Relaxed surfaces of GeNi3Si5 (P-3m1)

Miller indices refer to the conventional cell with roughly a = 3.8 Å, c = 18.9 Å. A slab's termination, or an adsorbate's site, needn't be the most stable one. Unless it was free, the lattice is the bulk crystal's, which may come from another functional.

A (0001) slab (2 Ge, 6 Ni and 10 Si atoms), relaxed in RPBE:
18
Lattice="3.8925 0 0 -1.9462 3.371 0 0 0 31.6888" pbc="T T F"
Ge 0 2.247 7.107
Ni 1.946 1.124 8.055
Si 0 0 8.723
Si 1.946 1.124 10.339
Ni 0 0 11.132
Si 0 2.247 11.904
Si 0 0 13.493
Ni 0 2.247 14.271
Si 1.946 1.124 15.051
Si 0 2.247 16.638
Ni 1.946 1.124 17.417
Si 0 0 18.196
Si 1.946 1.124 19.785
Ni 0 0 20.557
Si 0 2.247 21.349
Si 0 0 22.966
Ni 0 2.247 23.634
Ge 1.946 1.124 24.582

A (0001) slab with CO added as an adsorbate (1 C, 6 Ge, 18 Ni, 1 O and 30 Si atoms), relaxed in RPBE with the first 42 atoms held:
56
Lattice="0 6.742 0 -5.8387 3.371 0 0 0 31.6888" pbc="T T F"
Ge -3.892 2.247 5.857
Ge 0 2.247 5.857
Ge -1.946 5.618 5.857
Ni -1.946 1.124 6.805
Ni -3.892 4.495 6.805
Ni 0 4.495 6.805
Si 0 0 7.473
Si -1.946 3.371 7.473
Si -3.892 6.742 7.473
Si -1.946 1.124 9.089
Si -3.892 4.495 9.089
Si 0 4.495 9.089
Ni 0 0 9.882
Ni -1.946 3.371 9.882
Ni -3.892 6.742 9.882
Si -3.892 2.247 10.654
Si 0 2.247 10.654
Si -1.946 5.618 10.654
Si 0 0 12.243
Si -1.946 3.371 12.243
Si -3.892 6.742 12.243
Ni -3.892 2.247 13.021
Ni 0 2.247 13.021
Ni -1.946 5.618 13.021
Si -1.946 1.124 13.801
Si -3.892 4.495 13.801
Si 0 4.495 13.801
Si -3.892 2.247 15.388
Si 0 2.247 15.388
Si -1.946 5.618 15.388
Ni -1.946 1.124 16.167
Ni -3.892 4.495 16.167
Ni 0 4.495 16.167
Si 0 0 16.946
Si -1.946 3.371 16.946
Si -3.892 6.742 16.946
Si -1.946 1.124 18.535
Si -3.892 4.495 18.535
Si 0 4.495 18.535
Ni 0 0 19.307
Ni -1.946 3.371 19.307
Ni -3.892 6.742 19.307
Si -3.892 2.247 20.12
Si 0 2.247 20.121
Si -1.946 5.618 20.121
Si -1.946 3.37 21.725
Si -3.892 6.741 21.725
Si 0 6.741 21.725
Ni 0 2.246 22.395
Ni -1.946 5.617 22.395
Ni -3.892 8.988 22.394
Ge -3.893 4.492 23.39
Ge -5.838 7.865 23.391
Ge -1.946 7.865 23.391
C -3.577 4.926 27.73
O -3.057 5.896 28.027

A (0001) slab with CO added as an adsorbate (1 C, 6 Ge, 18 Ni, 1 O and 30 Si atoms), relaxed in RPBE with the first 42 atoms held:
56
Lattice="0 6.742 0 -5.8387 3.371 0 0 0 31.6888" pbc="T T F"
Ge -3.892 2.247 5.857
Ge 0 2.247 5.857
Ge -1.946 5.618 5.857
Ni -1.946 1.124 6.805
Ni -3.892 4.495 6.805
Ni 0 4.495 6.805
Si 0 0 7.473
Si -1.946 3.371 7.473
Si -3.892 6.742 7.473
Si -1.946 1.124 9.089
Si -3.892 4.495 9.089
Si 0 4.495 9.089
Ni 0 0 9.882
Ni -1.946 3.371 9.882
Ni -3.892 6.742 9.882
Si -3.892 2.247 10.654
Si 0 2.247 10.654
Si -1.946 5.618 10.654
Si 0 0 12.243
Si -1.946 3.371 12.243
Si -3.892 6.742 12.243
Ni -3.892 2.247 13.021
Ni 0 2.247 13.021
Ni -1.946 5.618 13.021
Si -1.946 1.124 13.801
Si -3.892 4.495 13.801
Si 0 4.495 13.801
Si -3.892 2.247 15.388
Si 0 2.247 15.388
Si -1.946 5.618 15.388
Ni -1.946 1.124 16.167
Ni -3.892 4.495 16.167
Ni 0 4.495 16.167
Si 0 0 16.946
Si -1.946 3.371 16.946
Si -3.892 6.742 16.946
Si -1.946 1.124 18.535
Si -3.892 4.495 18.535
Si 0 4.495 18.535
Ni 0 0 19.307
Ni -1.946 3.371 19.307
Ni -3.892 6.742 19.307
Si -3.893 2.247 20.063
Si -1.947 5.618 20.063
Si 0 2.247 20.241
Si 0 0.043 21.712
Si -1.909 3.349 21.712
Si -3.93 6.72 21.712
Ni -3.893 2.247 22.31
Ni -1.946 5.618 22.31
Ni -0.001 2.246 22.675
Ge -3.71 4.389 23.441
Ge 0 4.705 23.441
Ge -2.13 7.759 23.441
C -0.001 2.246 24.503
O -0.001 2.247 25.672
